Relaxed structures from a DFT study of a vacancy of Al in LaAlO3 (R-3c)

They can include metastable forms and reference structures, such as a clean host or a free molecule. Learned potentials proposed many of the starting structures, and made any amorphous part.

A periodic cell (Al31La32O96, charge -3), relaxed in HSE06:
159
Lattice="0 0 -13.0697 0 -12.3752 4.3566 -10.7172 6.1876 4.3566" pbc="T T T"
O -1.441 -0.573 -11.935
Al -2.679 -1.546 -10.889
O -1.234 -7.139 -9.785
O -0.181 -4.657 -9.781
La -2.657 -4.627 -9.801
O -3.926 -2.491 -9.796
O -1.259 -2.158 -9.788
O -2.883 -0.004 -9.784
La -0.001 -0.027 -9.801
O -6.549 2.135 -9.777
Al -0.001 -3.094 -8.712
Al -8.004 1.523 -8.684
Al -2.681 1.546 -8.712
O -1.445 -8.686 -7.62
O -4.11 -8.334 -7.62
La -5.354 -6.191 -7.607
O -2.491 -6.191 -7.629
La -0.001 -6.16 -7.623
O -4.123 -4.044 -7.634
O -6.798 -3.676 -7.62
O -1.447 -3.715 -7.642
La -2.657 -1.56 -7.623
O -5.154 -1.544 -7.626
O -6.797 0.588 -7.61
O -1.444 0.612 -7.622
O -9.474 0.918 -7.607
O -4.128 0.953 -7.627
O -7.821 3.081 -7.579
O -9.458 5.264 -7.601
Al -5.356 -9.28 -6.53
Al -0.001 -9.281 -6.534
Al -2.681 -4.639 -6.536
Al -5.36 0 -6.534
Al 0.001 0 -6.536
Al -8.039 4.639 -6.532
O -3.902 -9.878 -5.453
O -0.209 -7.748 -5.451
O -3.936 -5.589 -5.465
O -1.262 -5.264 -5.466
O -2.899 -3.081 -5.488
O -1.245 -0.918 -5.461
O -3.922 -0.588 -5.458
O -1.234 -10.236 -5.443
O -5.563 -7.735 -5.443
La -2.691 -7.716 -5.436
O -9.263 -5.553 -5.435
O -6.594 -5.225 -5.443
O -8.231 -3.085 -5.447
La -5.357 -3.103 -5.437
O -6.592 -0.953 -5.441
O -9.276 -0.611 -5.445
O -5.565 1.545 -5.442
La -8.062 1.561 -5.444
O -9.273 3.715 -5.425
La -0.001 -3.094 -5.225
Al -5.36 -6.187 -4.356
Al -0.004 -6.23 -4.384
Al -8.039 -1.546 -4.355
Al -2.716 -1.523 -4.384
Al -5.361 3.095 -4.356
Al -10.716 -6.145 -4.327
La -5.362 -9.272 -3.274
O -2.489 -9.29 -3.265
La -0.009 -9.284 -3.25
O -4.125 -7.15 -3.269
O -1.457 -6.822 -3.276
La -8.029 -4.659 -3.276
O -10.511 -4.627 -3.26
O -5.157 -4.64 -3.268
O -6.818 -2.497 -3.258
O -1.543 -2.408 -3.337
O -9.485 -2.139 -3.268
O -4.171 -2.135 -3.291
O -7.836 0.004 -3.284
La -5.36 0.008 -3.25
O -2.507 0.032 -3.277
O -9.46 2.158 -3.279
O -4.128 2.16 -3.258
O -6.793 2.491 -3.272
La -8.063 4.628 -3.267
O -10.539 4.657 -3.287
O -6.784 -6.786 -3.246
La -2.55 -4.558 -3.198
Al -2.681 -7.739 -2.174
Al -5.364 -3.095 -2.181
Al -8.04 1.546 -2.179
Al -2.684 1.55 -2.174
La -0.006 -6.034 -1.157
La -2.544 -1.619 -1.157
La -2.659 -10.828 -1.079
O -0.19 -10.814 -1.108
O -3.921 -8.699 -1.091
O -6.596 -8.331 -1.077
O -1.236 -8.332 -1.093
O -8.229 -6.184 -1.082
La -5.366 -6.183 -1.105
O -2.913 -6.225 -1.063
O -6.61 -4.041 -1.091
O -9.275 -3.689 -1.091
O -3.956 -3.701 -1.084
O -5.574 -1.555 -1.08
La -8.032 -1.541 -1.081
O -9.279 0.574 -1.133
O -3.916 0.594 -1.087
O -6.588 0.929 -1.115
O -8.207 3.083 -1.103
La -5.37 3.075 -1.079
O -1.362 -4.087 -1.012
O -0.177 -1.419 -1.012
Al -0.001 -9.281 0.001
Al -2.719 -4.66 0.029
Al -8.04 -4.641 0.001
Al -5.36 0 0.001
La -0.002 -3.093 0.87
O -10.542 1.42 1.014
O -9.358 4.088 1.014
O -1.456 -9.869 1.083
O -5.155 -7.73 1.086
La -2.672 -7.737 1.083
O -6.805 -5.592 1.094
O -1.466 -5.597 1.141
O -9.485 -5.236 1.073
O -4.137 -5.236 1.097
O -7.829 -3.103 1.092
La -5.35 -3.075 1.081
O -2.513 -3.083 1.105
O -9.466 -0.992 1.071
O -4.132 -0.929 1.117
O -6.804 -0.593 1.089
La -2.688 1.541 1.083
O -5.146 1.555 1.082
O -6.764 3.701 1.086
La -8.176 1.619 1.159
La -10.714 6.034 1.159
Al -5.36 -6.187 2.179
Al -0.003 -6.187 2.181
Al -8.036 -1.55 2.176
O -9.253 -6.778 3.218
La -8.17 4.559 3.2
O -1.254 -11.383 3.287
O -2.891 -9.272 3.266
O -6.582 -7.139 3.261
O -3.914 -6.783 3.265
La -8.047 -4.638 3.276
O -5.564 -4.645 3.273
O -9.263 -2.506 3.276
O -6.591 -2.16 3.26
O -8.213 -0.032 3.279
La -5.36 -0.008 3.252
O -9.177 2.408 3.339
Al -8.001 -7.715 4.329
Al -2.679 -7.734 4.357
Al -5.359 -3.094 4.358
O -7.807 -6.149 5.422
La -8.061 -1.547 5.438
O -9.484 -4.043 5.451
O -10.529 -1.561 5.466
Al -8.038 -4.636 6.532
La -10.711 -3.091 7.609

A periodic cell (Al31La32O96, charge -3), relaxed in DD-r2SCAN (22.6% exact exchange):
159
Lattice="0 0 -13.0462 0 -12.3347 4.3487 -10.6821 6.1673 4.3487" pbc="T T T"
O -1.422 -0.602 -11.918
Al -0.002 -6.168 -10.869
Al -2.672 -1.54 -10.869
O -1.248 -7.087 -9.77
La -2.652 -4.613 -9.783
O -0.154 -4.638 -9.768
O -3.93 -2.452 -9.776
O -1.269 -2.174 -9.77
O -2.843 -0.002 -9.77
La -0.001 -0.023 -9.783
O -6.549 2.157 -9.763
Al -0.001 -3.084 -8.697
Al -7.978 1.518 -8.668
Al -2.672 1.541 -8.697
O -1.422 -8.629 -7.609
O -4.079 -8.336 -7.607
La -5.339 -6.172 -7.592
O -2.514 -6.171 -7.616
La -0.002 -6.144 -7.61
O -4.093 -4.004 -7.621
O -6.759 -3.695 -7.607
O -1.425 -3.728 -7.626
La -2.651 -1.553 -7.61
O -5.171 -1.541 -7.61
O -6.756 0.615 -7.599
O -1.42 0.636 -7.614
O -9.422 0.886 -7.588
O -4.096 0.919 -7.612
O -7.826 3.073 -7.569
O -9.412 5.276 -7.585
Al -0.001 -9.251 -6.522
Al -5.339 -9.25 -6.52
Al -2.673 -4.625 -6.524
Al -5.342 0 -6.522
Al 0 0.001 -6.524
Al -8.012 4.625 -6.52
O -3.937 -5.542 -5.453
O -1.272 -5.276 -5.459
O -2.858 -3.073 -5.476
O -1.263 -0.886 -5.457
O -1.249 -10.171 -5.434
O -3.909 -9.873 -5.44
O -5.51 -7.709 -5.436
La -2.683 -7.692 -5.426
O -0.174 -7.721 -5.443
O -9.249 -5.504 -5.423
O -6.588 -5.234 -5.432
O -8.172 -3.073 -5.438
La -5.34 -3.094 -5.427
O -6.589 -0.919 -5.432
O -9.265 -0.636 -5.43
O -3.929 -0.615 -5.446
O -5.513 1.542 -5.435
La -8.033 1.553 -5.434
O -9.26 3.727 -5.419
La -0.001 -3.084 -5.233
Al -0.004 -6.209 -4.376
Al -2.706 -1.518 -4.376
Al -5.342 -6.167 -4.348
Al -10.68 -6.125 -4.319
Al -8.012 -1.541 -4.347
Al -5.343 3.085 -4.348
O -2.513 -9.261 -3.257
La -5.345 -9.24 -3.268
O -4.097 -7.1 -3.263
O -1.435 -6.831 -3.273
O -10.51 -4.614 -3.252
La -8.002 -4.642 -3.269
O -5.175 -4.625 -3.26
O -6.776 -2.461 -3.255
O -1.517 -2.374 -3.337
O -9.435 -2.163 -3.261
O -4.136 -2.157 -3.281
O -7.841 0.002 -3.274
O -2.531 0.032 -3.272
O -9.416 2.174 -3.274
O -4.097 2.18 -3.255
O -6.755 2.452 -3.268
O -10.531 4.638 -3.276
La -8.033 4.614 -3.261
La -0.007 -9.251 -3.243
O -6.748 -6.792 -3.243
La -2.535 -4.54 -3.196
La -5.339 0.006 -3.244
Al -2.672 -7.712 -2.171
Al -5.345 -3.084 -2.176
Al -8.013 1.541 -2.175
Al -2.674 1.544 -2.171
La -0.006 -6.006 -1.151
La -2.53 -1.617 -1.151
La -2.652 -10.791 -1.077
O -0.161 -10.78 -1.105
O -3.926 -8.639 -1.089
O -6.591 -8.33 -1.075
O -1.251 -8.335 -1.089
O -8.17 -6.164 -1.08
La -5.345 -6.162 -1.103
O -2.869 -6.2 -1.067
O -6.606 -3.998 -1.089
O -9.263 -3.705 -1.086
O -3.962 -3.716 -1.077
La -8.005 -1.535 -1.078
O -5.526 -1.546 -1.082
O -9.263 0.602 -1.126
O -3.922 0.625 -1.087
O -6.585 0.903 -1.107
O -8.148 3.078 -1.109
La -5.351 3.066 -1.077
O -1.372 -4.042 -1.008
O -0.144 -1.417 -1.008
Al -0.001 -9.251 0.001
Al -8.014 -4.625 0.002
Al -2.71 -4.644 0.029
Al -5.342 0 0.001
La -0.001 -3.083 0.887
O -10.541 1.417 1.01
O -9.313 4.042 1.009
O -1.434 -9.864 1.083
O -5.172 -7.707 1.086
La -2.662 -7.712 1.08
O -1.441 -5.553 1.131
O -6.765 -5.545 1.09
O -4.105 -5.251 1.096
O -9.437 -5.247 1.074
O -7.836 -3.093 1.092
La -5.334 -3.065 1.079
O -2.537 -3.078 1.111
O -9.42 -0.958 1.07
O -4.1 -0.903 1.109
O -6.763 -0.625 1.088
O -5.158 1.547 1.084
La -2.68 1.535 1.08
O -6.723 3.716 1.079
La -8.155 1.618 1.153
La -10.678 6.007 1.153
Al -5.342 -6.167 2.175
Al -8.01 -1.544 2.173
O -9.243 -6.781 3.22
La -5.345 -0.005 3.246
La -8.15 4.541 3.198
O -1.265 -11.376 3.28
O -2.848 -9.241 3.259
O -6.58 -7.084 3.255
O -3.92 -6.79 3.261
La -8.023 -4.622 3.27
O -5.513 -4.628 3.265
O -9.251 -2.471 3.268
O -6.588 -2.18 3.257
O -8.153 -0.031 3.274
O -9.167 2.374 3.339
Al -7.975 -7.691 4.321
Al -2.671 -7.709 4.349
Al -5.342 -3.084 4.35
O -7.815 -6.134 5.417
O -9.433 -4 5.44
La -8.033 -1.543 5.428
O -10.524 -1.554 5.456
Al -8.012 -4.622 6.522
La -10.677 -3.084 7.594

A periodic cell (Al31La32O96, charge -3), relaxed in r2SCAN:
159
Lattice="0 0 -13.1111 0 -12.3986 4.3704 -10.7375 6.1993 4.3704" pbc="T T T"
O -1.433 -0.595 -11.976
Al -2.684 -1.549 -10.924
O -1.248 -7.133 -9.818
O -0.164 -4.662 -9.818
La -2.664 -4.637 -9.832
O -3.945 -2.475 -9.827
O -1.271 -2.177 -9.819
O -2.869 -0.002 -9.819
La 0 -0.025 -9.832
O -6.575 2.159 -9.811
Al -0.001 -3.1 -8.74
Al -8.018 1.526 -8.711
Al -2.685 1.549 -8.741
O -2.515 -6.204 -7.652
O -4.119 -4.035 -7.661
O -1.436 -3.739 -7.664
O -1.433 0.629 -7.651
O -4.122 0.934 -7.65
O -1.434 -8.685 -7.648
O -4.106 -8.37 -7.645
La -5.365 -6.204 -7.631
La -0.001 -6.175 -7.648
O -6.798 -3.705 -7.644
La -2.664 -1.562 -7.648
O -5.185 -1.55 -7.648
O -6.796 0.607 -7.638
O -9.477 0.9 -7.629
O -7.854 3.087 -7.604
O -9.465 5.292 -7.627
Al -5.366 -9.298 -6.552
Al -0.001 -9.299 -6.555
Al -2.686 -4.648 -6.557
Al -5.369 0 -6.555
Al 0.001 0 -6.557
Al -8.053 4.648 -6.553
O -1.249 -10.234 -5.461
O -3.922 -9.914 -5.468
O -0.187 -7.761 -5.472
O -5.55 -7.749 -5.464
La -2.697 -7.732 -5.454
O -3.952 -5.579 -5.481
O -9.292 -5.543 -5.452
O -6.617 -5.252 -5.459
O -1.274 -5.292 -5.483
O -8.225 -3.09 -5.466
La -5.368 -3.11 -5.455
O -2.885 -3.087 -5.506
O -6.617 -0.934 -5.46
O -1.261 -0.9 -5.481
O -9.306 -0.629 -5.459
O -3.943 -0.607 -5.473
O -5.554 1.55 -5.462
La -8.075 1.562 -5.462
O -9.302 3.739 -5.446
La 0 -3.1 -5.254
Al -5.369 -6.199 -4.37
Al -0.003 -6.242 -4.399
Al -8.053 -1.549 -4.37
Al -2.721 -1.526 -4.399
Al -5.37 3.1 -4.37
Al -10.735 -6.156 -4.341
O -1.531 -2.399 -3.353
La -5.371 -9.289 -3.285
O -2.514 -9.309 -3.273
La -0.007 -9.3 -3.26
O -4.122 -7.146 -3.281
O -1.447 -6.855 -3.288
O -6.787 -6.819 -3.259
La -8.042 -4.667 -3.286
O -10.552 -4.638 -3.268
O -5.189 -4.65 -3.276
O -6.817 -2.484 -3.272
O -9.49 -2.164 -3.278
O -4.163 -2.159 -3.299
O -7.87 0.002 -3.291
La -5.367 0.006 -3.26
O -2.531 0.03 -3.287
O -9.468 2.177 -3.292
O -4.123 2.181 -3.273
O -6.794 2.475 -3.283
La -8.075 4.637 -3.278
O -10.575 4.662 -3.292
La -2.549 -4.564 -3.211
Al -2.685 -7.752 -2.182
Al -5.372 -3.101 -2.188
Al -8.055 1.549 -2.186
Al -2.688 1.552 -2.182
La -0.006 -6.039 -1.158
La -2.543 -1.625 -1.158
La -2.664 -10.847 -1.083
O -0.171 -10.835 -1.112
O -3.94 -8.694 -1.095
O -6.62 -8.363 -1.079
O -1.251 -8.367 -1.094
O -8.224 -6.195 -1.087
La -5.373 -6.195 -1.109
O -2.896 -6.233 -1.071
O -6.633 -4.029 -1.095
O -9.304 -3.714 -1.092
O -3.975 -3.726 -1.084
O -5.565 -1.555 -1.088
La -8.046 -1.543 -1.085
O -9.306 0.595 -1.134
O -3.936 0.618 -1.092
O -6.613 0.917 -1.112
O -8.202 3.093 -1.112
La -5.378 3.081 -1.083
O -1.371 -4.075 -1.015
O -0.158 -1.424 -1.016
Al -0.001 -9.299 0.001
Al -2.724 -4.669 0.029
Al -8.055 -4.65 0.001
Al -5.369 0 0.001
La -0.001 -3.1 0.884
O -10.58 1.424 1.017
O -9.367 4.075 1.016
O -1.446 -9.907 1.087
La -2.676 -7.753 1.086
O -5.186 -7.747 1.092
O -6.805 -5.585 1.094
O -1.455 -5.592 1.137
O -9.491 -5.266 1.078
O -4.132 -5.268 1.101
O -7.864 -3.11 1.098
La -5.36 -3.081 1.084
O -2.537 -3.093 1.113
O -9.473 -0.975 1.073
O -4.125 -0.917 1.113
O -6.803 -0.618 1.093
La -2.693 1.543 1.086
O -5.174 1.555 1.089
O -6.764 3.726 1.085
La -8.195 1.625 1.159
La -10.733 6.039 1.159
Al -5.369 -6.199 2.186
Al -0.002 -6.199 2.187
Al -8.051 -1.552 2.183
O -9.284 -6.807 3.234
La -8.19 4.565 3.212
O -1.266 -11.424 3.298
O -2.875 -9.288 3.274
O -6.607 -7.131 3.27
O -3.934 -6.814 3.277
O -5.553 -4.651 3.28
La -8.063 -4.646 3.286
O -9.293 -2.492 3.284
O -6.616 -2.181 3.274
O -8.208 -0.03 3.288
La -5.371 -0.006 3.261
O -9.207 2.399 3.354
Al -8.015 -7.73 4.342
Al -2.684 -7.749 4.371
Al -5.369 -3.1 4.371
O -7.843 -6.165 5.443
O -9.488 -4.031 5.465
O -10.567 -1.563 5.483
La -8.075 -1.551 5.455
Al -8.053 -4.646 6.553
La -10.732 -3.099 7.632
